Relaxed structures from a DFT study of these cases:
- P on Si's site in NiSi (Pnma)
- interstitial P in NiSi (Pnma)
- P on Ni's site in NiSi (Pnma)

They can include metastable forms and reference structures, such as a clean host or a free molecule. Learned potentials proposed many of the starting structures, and made any amorphous part.

A periodic cell (Ni96PSi96), relaxed in r2SCAN:
193
Lattice="-10.2237 10.0283 0 10.2237 10.0283 0 0 -10.0283 -11.1466" pbc="T T T"
Si 0.929 -5.837 -10.673
Si -4.192 -2.518 -10.672
Si 0.913 -2.508 -10.684
Si 6.03 -2.497 -10.687
Si -4.192 0.846 -10.672
Si 0.913 0.837 -10.684
Si 6.03 0.825 -10.687
Si -4.213 4.193 -10.68
Si 0.929 4.166 -10.673
Si 6.01 4.164 -10.68
Si -9.29 0.909 -10.613
Si 0.934 7.447 -10.613
Ni -2.607 -4.198 -10.104
Ni 2.526 -4.17 -10.099
Ni -7.722 -0.836 -10.11
Ni -2.596 -0.836 -10.097
Ni 2.51 -0.836 -10.096
Ni 7.624 -0.836 -10.068
Ni -2.607 2.527 -10.104
Ni 2.526 2.499 -10.099
Ni 7.589 2.517 -10.052
Ni -7.683 2.551 -10.068
Ni -2.635 5.84 -10.052
Ni 2.54 5.806 -10.068
Ni -0.038 -4.185 -9.425
Ni -5.152 -0.836 -9.404
Ni -0.043 -0.836 -9.421
Ni 5.073 -0.836 -9.41
Ni -5.156 2.517 -9.411
Ni -0.038 2.514 -9.425
Ni 5.072 2.489 -9.411
Ni 5.068 5.84 -9.411
Ni -5.152 5.868 -9.411
Ni -0.028 9.193 -9.42
Ni -0.044 -7.477 -9.343
Ni -0.044 5.806 -9.343
Si -1.658 -2.526 -8.86
Si -1.658 0.854 -8.86
Si -1.653 -5.839 -8.802
Si 3.474 -2.5 -8.829
Si -6.761 0.839 -8.833
Si 3.474 0.828 -8.829
Si 8.581 0.844 -8.81
Si -6.741 4.201 -8.812
Si -1.653 4.168 -8.802
Si 3.483 4.156 -8.812
Si -1.643 7.513 -8.81
Si 3.463 7.518 -8.833
Si 1.652 -4.195 -7.911
Si -3.47 -0.836 -7.895
Si 1.634 -0.836 -7.899
Si -8.562 2.516 -7.881
Si -3.483 2.529 -7.91
Si 1.652 2.524 -7.911
Si 6.738 2.498 -7.872
Si 1.662 5.841 -7.881
Si 6.741 5.828 -7.91
Si -3.486 5.859 -7.872
Si -3.468 9.193 -7.888
Si 1.646 9.193 -7.901
Ni 0.042 -2.566 -7.39
Ni 0.042 0.895 -7.39
Ni 0.041 -5.856 -7.305
Ni -5.078 0.834 -7.317
Ni 5.149 0.824 -7.3
Ni -5.07 4.177 -7.303
Ni 0.041 4.184 -7.305
Ni 5.154 4.18 -7.303
Ni -5.075 7.533 -7.3
Ni 0.043 7.52 -7.305
Ni 5.146 7.523 -7.317
Ni 0.043 10.865 -7.305
Ni -2.54 -2.548 -6.668
Ni -2.54 0.877 -6.668
Ni 2.606 -2.513 -6.645
Ni 2.606 0.842 -6.645
Ni -7.618 4.179 -6.621
Ni -2.521 4.19 -6.622
Ni 2.606 4.178 -6.621
Ni 7.703 4.167 -6.622
Ni -2.517 7.526 -6.616
Ni 2.595 7.526 -6.63
Ni -2.517 10.859 -6.616
Ni 2.595 10.859 -6.63
Si -1.016 -0.836 -6.33
Si -0.919 -4.194 -6.058
Si -0.919 2.523 -6.058
Si 4.194 -0.836 -6.027
Si -6.024 2.498 -6.04
Si 4.205 2.509 -6.047
Si -6.018 5.847 -6.047
Si -0.917 5.853 -6.036
Si 4.2 5.859 -6.04
Si -0.913 9.193 -6.037
Si 4.201 9.193 -6.044
Si -0.917 12.532 -6.036
Si 0.899 -2.565 -5.197
Si 0.899 0.893 -5.197
Si -4.191 0.841 -5.125
Si -4.199 4.166 -5.116
Si 0.914 4.199 -5.125
Si 6.024 4.191 -5.116
Si -4.199 7.522 -5.104
Si 0.915 7.528 -5.11
Si 6.032 7.516 -5.125
Si -4.199 10.863 -5.104
Si 0.915 10.858 -5.11
Si 0.914 14.186 -5.125
Ni -2.624 -0.836 -4.566
Ni 2.503 -0.836 -4.531
Ni -2.601 2.523 -4.535
Ni 2.51 2.536 -4.544
Ni -7.714 5.821 -4.544
Ni 7.623 5.834 -4.535
Ni -2.597 5.852 -4.518
Ni 2.519 5.867 -4.523
Ni -2.593 9.193 -4.513
Ni 2.525 9.193 -4.524
Ni -2.597 12.534 -4.518
Ni 2.519 12.518 -4.523
Ni -0.202 -0.836 -4.314
Ni -0.048 2.543 -3.865
Ni 5.094 9.193 -3.851
Ni -0.048 15.842 -3.865
Ni -5.145 2.492 -3.842
Ni 5.087 2.538 -3.847
Ni -5.137 5.819 -3.847
Ni -0.038 5.854 -3.841
Ni 5.078 5.865 -3.842
Ni -5.147 9.193 -3.837
Ni -0.043 9.193 -3.839
Ni -0.038 12.531 -3.841
Si -1.581 0.856 -3.284
Si 3.52 0.941 -3.305
Si -6.748 4.152 -3.254
Si 3.476 4.204 -3.254
Si -6.703 7.416 -3.305
Si 8.643 7.501 -3.284
Si -1.648 4.182 -3.248
Si -1.644 7.519 -3.249
Si 3.481 7.533 -3.247
Si -1.644 10.866 -3.249
Si 3.481 10.853 -3.247
Si -1.648 14.203 -3.248
Si 6.797 9.193 -2.354
P 0.296 -0.836 -2.326
Si -3.457 2.5 -2.333
Si 1.645 2.544 -2.349
Si -3.47 5.847 -2.321
Si 1.643 5.858 -2.324
Si 6.766 5.857 -2.333
Si -3.467 9.193 -2.317
Si 1.638 9.193 -2.327
Si -3.47 12.538 -2.321
Si 1.643 12.527 -2.324
Si 1.645 15.841 -2.349
Si -7.834 9.193 -2.221
Ni -5.064 4.148 -1.741
Ni 0.038 4.198 -1.729
Ni 5.16 4.209 -1.741
Ni -5.049 7.512 -1.722
Ni 0.035 7.516 -1.734
Ni 5.169 7.536 -1.738
Ni 5.169 10.849 -1.738
Ni -5.049 10.873 -1.722
Ni 0.035 10.869 -1.734
Ni 0.038 14.187 -1.729
Ni -0.012 1.126 -1.567
Ni -0.012 17.26 -1.567
Ni -2.534 4.185 -1.05
Ni 2.604 4.193 -1.058
Ni 2.597 7.527 -1.053
Ni 7.701 7.524 -1.065
Ni 2.597 10.858 -1.053
Ni 7.701 10.861 -1.065
Ni -2.534 14.2 -1.05
Ni 2.604 14.192 -1.058
Ni -7.569 7.376 -0.99
Ni -2.514 7.518 -1.05
Ni -2.514 10.867 -1.05
Ni -7.569 11.01 -0.99
Si -5.983 5.804 -0.45
Si -0.916 5.847 -0.46
Si 4.204 5.87 -0.468
Si -0.915 9.193 -0.472
Si 4.199 9.193 -0.459
Si -0.916 12.538 -0.46
Si 4.204 12.516 -0.468
Si -5.983 12.582 -0.45
Si -5.987 9.193 -0.41
Si 9.298 9.193 -0.395
Si -0.956 2.634 -0.337
Si -0.956 15.751 -0.337

A periodic cell (Ni95PSi96), relaxed in r2SCAN:
192
Lattice="-10.2237 10.0283 0 10.2237 10.0283 0 0 -10.0283 -11.1466" pbc="T T T"
Si 0.907 -5.843 -10.68
Si -4.198 -2.507 -10.679
Si 0.92 -2.507 -10.69
Si -9.322 0.826 -10.686
Si -4.196 0.834 -10.685
Si 0.907 0.829 -10.68
Si 6.042 0.87 -10.678
Si -4.182 4.144 -10.678
Si 0.902 4.188 -10.686
Si 6.028 4.18 -10.685
Si 0.893 7.521 -10.705
Si 6.113 -2.507 -10.313
Ni -2.595 -4.177 -10.091
Ni 2.504 -4.18 -10.061
Ni -7.715 -0.842 -10.098
Ni -2.595 -0.838 -10.091
Ni 2.504 -0.834 -10.061
Ni 7.629 -0.8 -10.085
Ni -7.721 2.506 -10.095
Ni -2.582 2.498 -10.098
Ni 2.503 2.508 -10.095
Ni 7.642 2.516 -10.098
Ni -2.595 5.814 -10.085
Ni 2.508 5.857 -10.098
Ni -0.038 -7.522 -9.418
Ni -0.037 -4.167 -9.409
Ni -5.152 -0.831 -9.416
Ni -0.037 -0.847 -9.409
Ni -5.155 2.503 -9.414
Ni -0.038 2.507 -9.418
Ni 5.069 2.511 -9.414
Ni 5.071 5.845 -9.416
Ni -0.049 5.86 -9.418
Ni -0.049 9.182 -9.418
Ni 5.064 -0.756 -9.337
Ni -5.16 5.77 -9.337
Si -1.632 -5.844 -8.83
Si -1.651 -2.507 -8.814
Si 3.474 -2.507 -8.811
Si -6.768 0.836 -8.839
Si -1.632 0.83 -8.83
Si 8.596 0.847 -8.811
Si 3.444 0.864 -8.788
Si -6.78 4.15 -8.788
Si -1.627 4.167 -8.811
Si 3.456 4.178 -8.839
Si -1.644 7.521 -8.819
Si 3.473 7.521 -8.829
Si 1.63 -4.174 -7.876
Si -3.476 -0.829 -7.893
Si 1.63 -0.84 -7.876
Si -8.595 2.51 -7.891
Si -3.458 2.516 -7.907
Si 1.629 2.504 -7.891
Si 6.765 2.498 -7.907
Si -3.456 5.833 -7.862
Si 6.748 5.843 -7.893
Si 1.642 5.857 -7.901
Si -3.456 9.21 -7.862
Si 1.642 9.185 -7.901
Ni -5.073 0.869 -7.351
Ni 5.15 4.145 -7.351
Ni 0.034 -5.846 -7.299
Ni 0.029 -2.507 -7.302
Ni 0.034 0.832 -7.299
Ni 5.15 0.849 -7.294
Ni -5.074 4.166 -7.294
Ni 0.05 4.189 -7.299
Ni -5.069 7.521 -7.302
Ni 0.045 7.521 -7.303
Ni 5.15 7.521 -7.307
Ni 0.05 10.853 -7.299
Ni -2.545 -2.507 -6.611
Ni 2.596 -2.507 -6.615
Ni -2.5 0.848 -6.644
Ni 2.58 0.829 -6.611
Ni -7.644 4.185 -6.611
Ni -2.499 4.175 -6.616
Ni 2.589 4.175 -6.641
Ni 7.723 4.166 -6.644
Ni -2.512 7.521 -6.622
Ni 2.616 7.521 -6.629
Ni -2.499 10.867 -6.616
Ni 2.589 10.868 -6.641
Si 4.205 5.812 -6.085
Si 4.205 9.23 -6.085
Si -0.929 -4.173 -6.034
Si -0.929 -0.842 -6.034
Si 4.198 -0.833 -6.033
Si -6.043 2.513 -6.04
Si -0.899 2.514 -6.037
Si 4.18 2.501 -6.04
Si -6.026 5.847 -6.033
Si -0.897 5.855 -6.021
Si -0.897 9.187 -6.021
Si -0.899 12.529 -6.037
Si -4.186 0.908 -5.177
Si 6.037 4.106 -5.177
Si 0.904 -2.507 -5.109
Si 0.896 0.821 -5.095
Si -4.196 4.183 -5.112
Si 0.937 4.191 -5.097
Si -4.193 7.521 -5.102
Si 0.943 7.521 -5.114
Si 5.968 7.521 -5.084
Si -4.196 10.859 -5.112
Si 0.937 10.852 -5.097
Si 0.896 14.222 -5.095
Ni -2.623 -0.84 -4.53
Ni 2.512 -0.84 -4.519
Ni -2.58 2.535 -4.524
Ni 2.505 2.49 -4.517
Ni -7.712 5.854 -4.519
Ni -2.587 5.855 -4.52
Ni 2.552 5.865 -4.513
Ni 7.601 5.854 -4.53
Ni -2.587 9.187 -4.52
Ni 2.552 9.178 -4.513
Ni -2.58 12.507 -4.524
Ni 2.505 12.552 -4.517
Ni 5.073 5.715 -3.942
Ni 5.073 9.328 -3.942
Ni -0.071 -0.855 -3.832
Ni -5.152 2.525 -3.844
Ni -0.037 2.515 -3.839
Ni 5.072 2.489 -3.844
Ni -5.151 5.852 -3.839
Ni -0.002 5.868 -3.83
Ni -5.151 9.191 -3.839
Ni -0.002 9.174 -3.83
Ni -0.037 12.527 -3.839
Ni -0.071 15.898 -3.832
Si -1.636 0.851 -3.271
Si 3.468 4.16 -3.253
Si 3.692 7.521 -3.286
Si 3.468 10.882 -3.253
Si -1.636 14.192 -3.271
Si 3.463 0.826 -3.247
Si -6.761 4.188 -3.247
Si -1.62 4.2 -3.245
Si -6.76 7.521 -3.247
Si -1.631 7.521 -3.243
Si 8.515 7.521 -3.225
Si -1.62 10.842 -3.245
Si 6.737 5.738 -2.385
Si 6.737 9.304 -2.385
Si -3.465 2.532 -2.333
Si 1.635 2.501 -2.319
Si -3.465 5.853 -2.325
Si 1.69 5.878 -2.325
Si -8.597 9.183 -2.327
Si -3.465 9.19 -2.325
Si 1.69 9.164 -2.325
Si -3.465 12.511 -2.333
Si 1.635 12.541 -2.319
Si 1.627 15.887 -2.327
Ni 0.029 0.825 -1.734
Ni 5.152 4.132 -1.732
Ni -5.076 4.193 -1.735
Ni 0.059 4.2 -1.731
Ni -5.074 7.521 -1.733
Ni 0.056 7.521 -1.732
Ni -5.076 10.849 -1.735
Ni 0.059 10.842 -1.731
Ni 5.152 10.91 -1.732
Ni 0.029 14.217 -1.734
Ni 0.003 17.55 -1.74
P 5.108 7.521 -1.327
Ni -2.512 4.184 -1.051
Ni 2.589 4.179 -1.057
Ni -7.632 7.521 -1.054
Ni -2.517 7.521 -1.051
Ni 2.632 7.521 -1.051
Ni 7.531 7.521 -1.078
Ni -7.637 10.855 -1.053
Ni -2.512 10.858 -1.051
Ni 2.589 10.864 -1.057
Ni 7.714 10.895 -1.055
Ni -2.509 14.176 -1.055
Ni 2.587 14.216 -1.053
Si -0.899 2.519 -0.474
Si -6.029 5.856 -0.461
Si -0.911 5.859 -0.46
Si -6.029 9.186 -0.461
Si -0.911 9.184 -0.46
Si 9.279 9.18 -0.475
Si -6.035 12.512 -0.457
Si -0.899 12.524 -0.474
Si 4.188 12.559 -0.457
Si -0.944 15.89 -0.475
Si 4.207 5.695 -0.342
Si 4.207 9.347 -0.342

A periodic cell (Ni96PSi95), relaxed in r2SCAN:
192
Lattice="-10.2237 10.0283 0 10.2237 10.0283 0 0 -10.0283 -11.1466" pbc="T T T"
Si 0.916 -5.85 -10.686
Si -4.198 -2.507 -10.686
Si 0.908 -2.507 -10.68
Si 6.026 -2.507 -10.677
Si -9.309 0.836 -10.685
Si -4.199 0.837 -10.685
Si 0.916 0.835 -10.686
Si 6.028 0.832 -10.681
Si -4.196 4.182 -10.681
Si 0.915 4.178 -10.685
Si 6.025 4.177 -10.685
Si 0.917 7.521 -10.676
Ni -2.595 -4.181 -10.097
Ni 2.514 -4.177 -10.09
Ni -7.704 -0.836 -10.09
Ni -2.595 -0.833 -10.097
Ni 2.514 -0.837 -10.09
Ni 7.63 -0.835 -10.09
Ni -7.706 2.508 -10.096
Ni -2.595 2.509 -10.094
Ni 2.518 2.506 -10.096
Ni 7.628 2.506 -10.094
Ni -2.593 5.849 -10.09
Ni 2.519 5.851 -10.09
Ni -0.04 -7.521 -9.416
Ni -0.04 -4.18 -9.412
Ni -5.152 -0.836 -9.414
Ni -0.04 -0.834 -9.412
Ni 5.072 -0.836 -9.409
Ni -5.15 2.508 -9.415
Ni -0.04 2.507 -9.416
Ni 5.074 2.506 -9.415
Ni -5.152 5.85 -9.409
Ni -0.037 5.847 -9.411
Ni 5.071 5.851 -9.414
Ni -0.037 9.195 -9.411
Si -1.641 -5.853 -8.824
Si -1.644 -2.507 -8.826
Si 3.469 -2.507 -8.82
Si -6.753 0.838 -8.824
Si -1.641 0.839 -8.824
Si 3.47 0.835 -8.823
Si 8.581 0.837 -8.822
Si -6.754 4.179 -8.823
Si -1.642 4.178 -8.822
Si 3.471 4.177 -8.824
Si -1.64 7.521 -8.823
Si 3.475 7.521 -8.818
Si 1.64 -4.179 -7.894
Si -3.462 -0.824 -7.916
Si 1.64 -0.836 -7.894
Si -8.584 2.512 -7.901
Si -3.472 2.507 -7.895
Si 1.639 2.503 -7.901
Si 6.752 2.507 -7.895
Si -3.469 5.85 -7.894
Si 1.642 5.846 -7.893
Si 6.761 5.839 -7.916
Si -3.469 9.193 -7.894
Si 1.642 9.196 -7.893
Ni 0.037 -5.849 -7.305
Ni 0.032 -2.507 -7.306
Ni -5.073 0.83 -7.304
Ni 0.037 0.835 -7.305
Ni 5.151 0.835 -7.306
Ni -5.073 4.179 -7.306
Ni 0.038 4.175 -7.305
Ni 5.151 4.184 -7.304
Ni -5.072 7.521 -7.306
Ni 0.041 7.521 -7.306
Ni 5.155 7.521 -7.286
Ni 0.038 10.868 -7.305
Ni -2.541 -2.507 -6.623
Ni 2.596 -2.507 -6.626
Ni -2.52 0.833 -6.624
Ni 2.595 0.838 -6.626
Ni -7.629 4.176 -6.626
Ni -2.517 4.178 -6.625
Ni 2.589 4.167 -6.627
Ni 7.703 4.181 -6.624
Ni -2.516 7.521 -6.626
Ni 2.597 7.521 -6.624
Ni -2.517 10.864 -6.625
Ni 2.589 10.875 -6.627
Si 4.175 5.838 -6.052
Si 4.175 9.205 -6.052
Si -0.915 -4.18 -6.034
Si -0.915 -0.834 -6.034
Si 4.197 -0.836 -6.037
Si -6.023 2.507 -6.036
Si -0.917 2.504 -6.036
Si 4.201 2.507 -6.036
Si -0.914 5.849 -6.038
Si -6.026 5.85 -6.037
Si -0.914 9.194 -6.038
Si -0.917 12.538 -6.036
P 6.042 7.521 -5.151
Si 0.912 -2.507 -5.113
Si -4.203 0.839 -5.101
Si 0.916 0.835 -5.108
Si -4.198 4.181 -5.11
Si 0.911 4.177 -5.108
Si 6.021 4.175 -5.101
Si -4.197 7.521 -5.109
Si 0.908 7.521 -5.111
Si -4.198 10.862 -5.11
Si 0.911 10.865 -5.108
Si 0.916 14.207 -5.108
Ni -2.609 -0.857 -4.521
Ni 2.517 -0.836 -4.52
Ni -2.596 2.506 -4.519
Ni 2.519 2.513 -4.518
Ni -2.595 5.85 -4.52
Ni -7.706 5.85 -4.52
Ni 2.519 5.857 -4.52
Ni 7.615 5.871 -4.521
Ni -2.595 9.193 -4.52
Ni 2.519 9.186 -4.52
Ni -2.596 12.536 -4.519
Ni 2.519 12.53 -4.518
Ni 5.091 5.91 -3.866
Ni 5.091 9.133 -3.866
Ni -0.041 -0.839 -3.839
Ni -5.153 2.512 -3.839
Ni -0.04 2.504 -3.84
Ni 5.071 2.502 -3.839
Ni -0.039 5.849 -3.84
Ni -5.151 5.851 -3.84
Ni -5.151 9.191 -3.84
Ni -0.039 9.193 -3.84
Ni -0.04 12.539 -3.84
Ni -0.041 15.881 -3.839
Si -1.648 0.827 -3.256
Si 3.469 0.836 -3.251
Si -6.755 4.178 -3.251
Si -1.643 4.177 -3.251
Si 3.488 4.194 -3.262
Si -6.754 7.521 -3.25
Si -1.641 7.521 -3.251
Si 3.488 10.848 -3.262
Si -1.643 10.865 -3.251
Si -1.648 14.215 -3.256
Si 3.446 7.521 -3.225
Si 8.593 7.521 -3.228
Si -3.473 2.506 -2.324
Si 1.643 2.509 -2.326
Si -3.469 5.85 -2.323
Si 1.638 5.847 -2.321
Si 6.754 5.857 -2.311
Si -8.58 9.195 -2.323
Si -3.469 9.193 -2.323
Si 1.638 9.196 -2.321
Si 6.754 9.185 -2.311
Si -3.473 12.536 -2.324
Si 1.643 12.534 -2.326
Si 1.644 15.876 -2.323
Ni 0.037 0.834 -1.736
Ni -5.073 4.18 -1.734
Ni 0.039 4.176 -1.735
Ni 5.153 4.189 -1.738
Ni -5.074 7.521 -1.733
Ni 0.038 7.521 -1.733
Ni 5.148 7.521 -1.723
Ni -5.073 10.863 -1.734
Ni 0.039 10.867 -1.735
Ni 5.153 10.854 -1.738
Ni 0.037 14.209 -1.736
Ni 0.048 17.55 -1.725
Ni -2.517 4.177 -1.054
Ni 2.598 4.18 -1.058
Ni -7.629 7.521 -1.053
Ni -2.516 7.521 -1.054
Ni -7.628 10.867 -1.054
Ni -2.517 10.866 -1.054
Ni 2.598 10.863 -1.058
Ni 7.705 10.862 -1.056
Ni -2.519 14.209 -1.056
Ni 2.595 14.204 -1.054
Ni 2.589 7.521 -1.045
Ni 7.712 7.521 -1.04
Si -0.915 2.505 -0.466
Si -6.028 5.85 -0.465
Si -0.914 5.848 -0.465
Si 4.196 5.851 -0.456
Si -6.028 9.193 -0.465
Si -0.914 9.195 -0.465
Si 4.196 9.192 -0.456
Si 9.313 9.194 -0.459
Si -6.024 12.539 -0.468
Si -0.915 12.538 -0.466
Si 4.2 12.532 -0.468
Si -0.911 15.876 -0.459
